Relaxed structures: Fm-3m LuS(100) on P-31c Ti3O(0001)

5 cells of LuS(100) on 3 of Ti3O(0001), with [001] along [11-20]; the film is strained by −0.2% and −4.0% in the plane and +0.4% along its normal. The learned potential PET-MAD placed the film on the substrate, for up to three pairs of terminations. DFT then relaxed up to 6 Å on each side of the interface, with the rest of the substrate held and the rest of the film rigid, and the same atoms of each slab alone.

The interface (25 Lu, 18 O, 25 S and 54 Ti atoms), relaxed in r2SCAN+rVV10:
122
Lattice="5.127 0 0 -2.5635 13.3202 0 0 0 40.32" pbc="T T F"
O 5.122 -0.001 7.148
O 2.557 1.48 7.146
O 2.559 4.439 7.148
O -0.006 5.92 7.146
O -0.005 8.879 7.148
O 2.557 10.361 7.146
Ti 3.449 0.066 8.094
Ti 0.888 1.416 8.094
Ti 3.342 2.962 8.092
Ti 0.885 4.506 8.094
Ti 3.452 5.856 8.094
Ti 0.779 7.402 8.092
Ti -1.678 8.946 8.094
Ti 0.888 10.296 8.094
Ti -1.785 11.842 8.092
Ti 4.296 1.481 10.358
Ti 1.696 2.976 10.356
Ti 4.262 4.416 10.355
Ti 1.732 5.921 10.358
Ti -0.867 7.416 10.356
Ti 1.698 8.856 10.355
Ti -0.831 10.361 10.358
Ti 1.696 11.856 10.356
Ti -0.865 13.296 10.355
O 5.125 -0.001 11.587
O 0.001 2.959 11.594
O 2.562 4.439 11.587
O 2.564 7.399 11.594
O -0.001 8.879 11.587
O 0 11.839 11.594
Ti 0.827 1.482 12.847
Ti 3.434 2.983 12.847
Ti 0.866 4.415 12.847
Ti 3.39 5.923 12.847
Ti 0.87 7.423 12.847
Ti -1.697 8.855 12.847
Ti 0.827 10.363 12.847
Ti -1.693 11.863 12.847
Ti 0.866 13.295 12.847
Ti 1.702 0.037 15.073
Ti 4.266 1.466 15.081
Ti 1.73 2.95 15.066
Ti 4.238 4.475 15.056
Ti 1.678 5.895 15.052
Ti -0.833 7.412 15.065
Ti 1.7 8.909 15.067
Ti -0.868 10.338 15.065
Ti 1.74 11.844 15.07
O 0.013 -0.001 16.324
O 2.569 1.498 16.331
O 2.539 4.44 16.305
O -0.013 5.92 16.292
O 0.002 8.898 16.319
O 2.565 10.358 16.322
Ti 0.829 4.457 17.529
Ti 3.418 5.912 17.524
Ti 0.796 7.392 17.535
Ti -1.695 11.824 17.547
Ti 3.462 0.057 17.567
Ti 0.889 1.404 17.627
Ti 3.389 3.001 17.588
Ti -1.687 8.897 17.597
Ti 0.867 10.364 17.575
Ti 1.622 2.972 19.723
Ti 1.764 5.907 19.659
Ti 1.609 8.859 19.685
Ti 1.795 11.932 19.733
Ti -0.828 4.528 19.847
Ti -0.754 13.195 19.81
Ti 4.186 1.622 19.855
Ti -0.863 7.378 19.854
Ti -0.867 10.301 19.859
S 0.33 3.307 21.901
S 3.039 6.022 21.865
S 0.338 8.704 21.856
S 2.968 0.687 22.022
S -2.112 11.37 21.965
Lu 0.401 0.685 22.488
Lu 2.928 3.395 22.467
Lu 0.428 6.02 22.461
Lu 2.945 8.671 22.468
Lu 0.433 11.325 22.481
Lu 2.967 0.698 24.81
Lu 0.374 3.368 24.792
Lu 2.987 6.027 24.751
Lu 0.377 8.679 24.783
Lu -2.145 11.342 24.798
S 0.403 0.694 25.084
S 2.942 3.358 25.082
S 0.418 6.022 25.09
S 2.945 8.686 25.087
S 0.414 11.354 25.087
Lu 0.398 0.695 27.679
S 2.961 0.695 27.679
S 0.398 3.359 27.679
Lu 2.961 3.359 27.679
Lu 0.398 6.023 27.679
S 2.961 6.023 27.679
S 0.398 8.687 27.679
Lu 2.961 8.687 27.679
S -2.166 11.351 27.679
Lu 0.398 11.351 27.679
S 0.397 0.694 30.316
S 2.961 3.358 30.316
S 0.397 6.022 30.316
S 2.961 8.686 30.316
S 0.397 11.35 30.316
Lu 2.961 0.694 30.392
Lu 0.398 3.358 30.392
Lu 2.961 6.022 30.392
Lu 0.398 8.686 30.392
Lu -2.166 11.35 30.392
Lu 0.398 0.693 32.883
Lu 2.961 3.357 32.883
Lu 0.398 6.021 32.883
Lu 2.961 8.685 32.883
Lu 0.398 11.349 32.883
S 2.962 0.693 33.25
S 0.398 3.357 33.25
S 2.962 6.021 33.25
S 0.398 8.685 33.25
S -2.165 11.35 33.25

The strained slab of Fm-3m LuS(100) alone (25 Lu and 25 S atoms), relaxed in r2SCAN+rVV10:
50
Lattice="5.127 0 0 -2.5635 13.3202 0 0 0 25.6" pbc="T T F"
S 2.951 0.717 7.193
S 0.388 3.381 7.193
S 2.951 6.045 7.193
S 0.388 8.709 7.193
S -2.176 11.373 7.193
Lu 0.388 0.717 7.616
Lu 2.951 3.381 7.616
Lu 0.388 6.045 7.616
Lu 2.951 8.709 7.616
Lu 0.388 11.373 7.616
Lu 2.951 0.717 9.985
Lu 0.388 3.381 9.985
Lu 2.951 6.045 9.985
Lu 0.388 8.709 9.985
Lu -2.176 11.373 9.985
S 0.388 0.717 10.182
S 2.951 3.381 10.182
S 0.388 6.045 10.182
S 2.951 8.709 10.182
S 0.388 11.373 10.182
Lu 0.388 0.718 12.802
S 2.951 0.718 12.802
S 0.388 3.382 12.802
Lu 2.951 3.382 12.802
Lu 0.388 6.046 12.802
S 2.951 6.046 12.802
S 0.388 8.71 12.802
Lu 2.951 8.71 12.802
S -2.176 11.374 12.802
Lu 0.387 11.374 12.802
S 0.387 0.718 15.44
S 2.95 3.382 15.44
S 0.387 6.046 15.44
S 2.95 8.71 15.44
S 0.387 11.374 15.44
Lu 2.951 0.717 15.515
Lu 0.387 3.381 15.515
Lu 2.951 6.045 15.515
Lu 0.387 8.709 15.515
Lu -2.176 11.373 15.515
Lu 0.388 0.716 18.006
Lu 2.951 3.38 18.006
Lu 0.388 6.044 18.006
Lu 2.951 8.708 18.006
Lu 0.388 11.372 18.006
S 2.951 0.717 18.373
S 0.388 3.381 18.373
S 2.951 6.045 18.373
S 0.388 8.709 18.373
S -2.175 11.373 18.373

The interface (25 Lu, 18 O, 25 S and 54 Ti atoms), relaxed in r2SCAN+rVV10:
122
Lattice="5.127 0 0 -2.5635 13.3202 0 0 0 40.32" pbc="T T F"
O 5.123 0.002 6.778
O 2.559 4.442 6.778
O -0.004 8.882 6.778
Ti 3.476 0 7.78
Ti 0.823 1.426 7.786
Ti 3.38 3.015 7.783
Ti 0.913 4.44 7.78
Ti 3.387 5.866 7.786
Ti 0.817 7.455 7.783
Ti -1.651 8.88 7.78
Ti 0.823 10.306 7.786
Ti -1.747 11.896 7.783
Ti 4.295 1.477 9.991
Ti 1.698 2.977 9.989
Ti 4.258 4.414 9.992
Ti 1.732 5.917 9.991
Ti -0.866 7.417 9.989
Ti 1.695 8.854 9.992
Ti -0.832 10.357 9.991
Ti 1.698 11.857 9.989
Ti -0.869 13.294 9.992
O 5.124 -0.001 11.222
O 0.001 2.958 11.231
O 2.561 4.439 11.222
O 2.564 7.399 11.231
O -0.003 8.879 11.222
O 0 11.839 11.231
Ti 0.827 1.482 12.483
Ti 3.434 2.983 12.483
Ti 0.866 4.415 12.483
Ti 3.39 5.923 12.483
Ti 0.87 7.423 12.483
Ti -1.697 8.855 12.483
Ti 0.827 10.363 12.483
Ti -1.693 11.863 12.483
Ti 0.866 13.295 12.483
Ti 1.697 0.025 14.701
Ti 4.256 1.457 14.701
Ti 1.737 2.958 14.701
Ti 4.261 4.465 14.701
Ti 1.693 5.897 14.701
Ti -0.827 7.398 14.701
Ti 1.697 8.906 14.701
Ti -0.87 10.337 14.701
Ti 1.737 11.838 14.701
O 2.578 4.441 15.939
O -0.001 5.929 15.947
O -0.001 8.872 15.948
O 2.577 10.36 15.938
O 5.121 0.003 15.965
O 2.558 1.476 15.963
Ti 3.424 2.954 17.191
Ti 0.893 4.475 17.172
Ti 3.427 5.922 17.206
Ti -1.7 8.879 17.205
Ti 0.891 10.325 17.172
Ti -1.705 11.846 17.192
Ti 3.429 0.057 17.267
Ti 0.865 1.422 17.266
Ti 0.79 7.4 17.252
Ti 1.738 2.968 19.342
Ti -0.79 4.434 19.29
Ti -0.794 10.37 19.291
Ti 1.739 11.826 19.343
Ti 1.719 5.923 19.389
Ti 1.724 8.88 19.389
Ti -0.938 7.398 19.531
Ti 4.282 1.57 19.577
Ti -0.842 13.235 19.576
O 2.438 7.402 20.533
O 0.129 3.168 20.637
O 0.127 11.637 20.638
Lu 4.066 4.594 22.143
Lu -1.062 10.215 22.143
Lu 1.318 2.077 22.158
Lu 1.317 12.732 22.157
Lu 1.361 7.404 22.321
S 3.902 2.024 23.042
S 1.484 4.751 22.997
S -1.167 7.403 23.044
S 1.484 10.058 22.999
S -1.225 12.785 23.043
S 1.412 2.081 25.619
S 3.998 4.737 25.608
S 1.435 7.405 25.6
S -1.129 10.072 25.608
S 1.412 12.728 25.62
Lu 3.975 2.07 25.684
Lu 1.436 4.743 25.673
Lu -1.127 7.404 25.674
Lu 1.436 10.066 25.674
Lu -1.152 12.739 25.685
Lu 1.425 2.076 28.361
S 3.989 2.076 28.361
S 1.425 4.74 28.361
Lu 3.989 4.74 28.361
S -1.138 7.404 28.361
Lu 1.425 7.404 28.361
Lu -1.138 10.069 28.361
S 1.425 10.069 28.361
S -1.138 12.733 28.361
Lu 1.425 12.733 28.361
S 1.425 2.076 30.998
S 3.988 4.74 30.998
S 1.425 7.404 30.998
S -1.139 10.068 30.998
S 1.425 12.732 30.998
Lu 3.989 2.075 31.074
Lu 1.425 4.739 31.074
Lu -1.138 7.403 31.074
Lu 1.425 10.067 31.074
Lu -1.138 12.731 31.074
Lu 1.425 2.074 33.565
Lu 3.989 4.738 33.565
Lu 1.425 7.402 33.565
Lu -1.138 10.066 33.565
Lu 1.425 12.73 33.565
S 3.989 2.075 33.932
S 1.426 4.739 33.932
S -1.138 7.403 33.932
S 1.426 10.067 33.932
S -1.138 12.731 33.932

The interface (25 Lu, 18 O, 25 S and 54 Ti atoms), relaxed in r2SCAN+rVV10:
122
Lattice="5.127 0 0 -2.5635 13.3202 0 0 0 40.32" pbc="T T F"
Ti 0.845 1.479 7.089
Ti 3.421 2.955 7.084
Ti 0.845 4.431 7.087
Ti 3.408 5.919 7.089
Ti 0.857 7.395 7.084
Ti 3.408 8.871 7.087
Ti 0.845 10.359 7.089
Ti -1.706 11.835 7.084
Ti 0.845 13.311 7.087
Ti 1.692 0.023 9.274
Ti 4.253 1.448 9.275
Ti 1.74 2.958 9.273
Ti 4.255 4.463 9.274
Ti 1.69 5.888 9.275
Ti -0.823 7.397 9.273
Ti 1.692 8.903 9.274
Ti -0.874 10.328 9.275
Ti 1.74 11.838 9.273
O 2.561 1.478 10.507
O 2.562 4.438 10.507
O -0.003 5.918 10.507
O -0.002 8.879 10.507
O 2.561 10.358 10.507
O 2.562 13.319 10.507
Ti 3.431 0.025 11.767
Ti 0.87 1.452 11.767
Ti 3.386 2.959 11.767
Ti 0.868 4.465 11.767
Ti 3.433 5.892 11.767
Ti 0.823 7.399 11.767
Ti -1.696 8.905 11.767
Ti 0.87 10.332 11.767
Ti -1.741 11.839 11.767
Ti 4.3 1.482 13.974
Ti 1.693 2.983 13.974
Ti 4.261 4.415 13.974
Ti 1.737 5.923 13.974
Ti -0.871 7.423 13.974
Ti 1.697 8.855 13.974
Ti -0.827 10.363 13.974
Ti 1.693 11.863 13.974
Ti -0.866 13.295 13.974
O 5.113 0.001 15.232
O -0.001 2.961 15.226
O 2.56 4.446 15.223
O 2.56 7.394 15.227
O 0.009 8.87 15.213
O -0.001 11.847 15.229
Ti 0.82 1.474 16.485
Ti 3.432 2.989 16.468
Ti 0.859 4.428 16.481
Ti 3.358 5.925 16.519
Ti 0.864 7.408 16.49
Ti -1.681 8.859 16.452
Ti 0.847 10.357 16.452
Ti -1.698 11.876 16.497
Ti 0.842 13.294 16.518
Ti 1.754 2.961 18.607
Ti 1.745 8.903 18.615
Ti -0.824 10.336 18.622
Ti 4.266 1.483 18.67
Ti 4.261 4.441 18.673
Ti -0.835 7.426 18.694
Ti 1.725 11.814 18.699
Ti 1.643 0.048 18.777
Ti 1.635 5.88 18.77
O 0.084 8.947 19.822
O 2.633 10.29 19.841
O -0.132 5.969 19.86
O 2.441 13.259 19.877
O 2.582 1.546 19.973
O 2.573 4.406 19.984
Lu 1.403 3.01 21.445
Lu 3.664 0.376 21.482
Lu 3.657 5.64 21.475
Lu 1.115 8.311 21.545
Lu -1.478 11.076 21.517
S 3.898 3.014 22.439
S -1.436 8.342 22.424
S 1.105 11.019 22.422
S 1.135 0.37 22.489
S 1.131 5.674 22.483
S 1.153 8.351 25.035
S -1.413 11.009 25.037
Lu 1.169 0.355 25.116
S 3.732 0.357 25.054
S 1.193 3.02 25.063
Lu 3.758 3.019 25.099
Lu 1.169 5.685 25.113
S 3.733 5.682 25.054
Lu -1.411 8.345 25.095
Lu 1.15 11.015 25.097
S 1.166 0.355 27.791
Lu 3.73 0.355 27.791
Lu 1.166 3.019 27.791
S 3.73 3.019 27.791
S 1.166 5.684 27.791
Lu 3.73 5.684 27.791
S -1.397 8.348 27.791
Lu 1.166 8.348 27.791
Lu -1.397 11.012 27.791
S 1.166 11.012 27.791
S 3.729 0.355 30.428
S 1.166 3.019 30.428
S 3.729 5.683 30.428
S 1.166 8.347 30.428
S -1.398 11.011 30.428
Lu 1.166 0.354 30.504
Lu 3.73 3.018 30.504
Lu 1.166 5.682 30.504
Lu -1.397 8.346 30.504
Lu 1.166 11.01 30.504
Lu 3.73 0.353 32.995
Lu 1.167 3.018 32.995
Lu 3.73 5.682 32.995
Lu 1.166 8.346 32.995
Lu -1.397 11.01 32.995
S 1.167 0.354 33.362
S 3.73 3.018 33.362
S 1.167 5.682 33.362
S -1.397 8.346 33.362
S 1.167 11.01 33.362
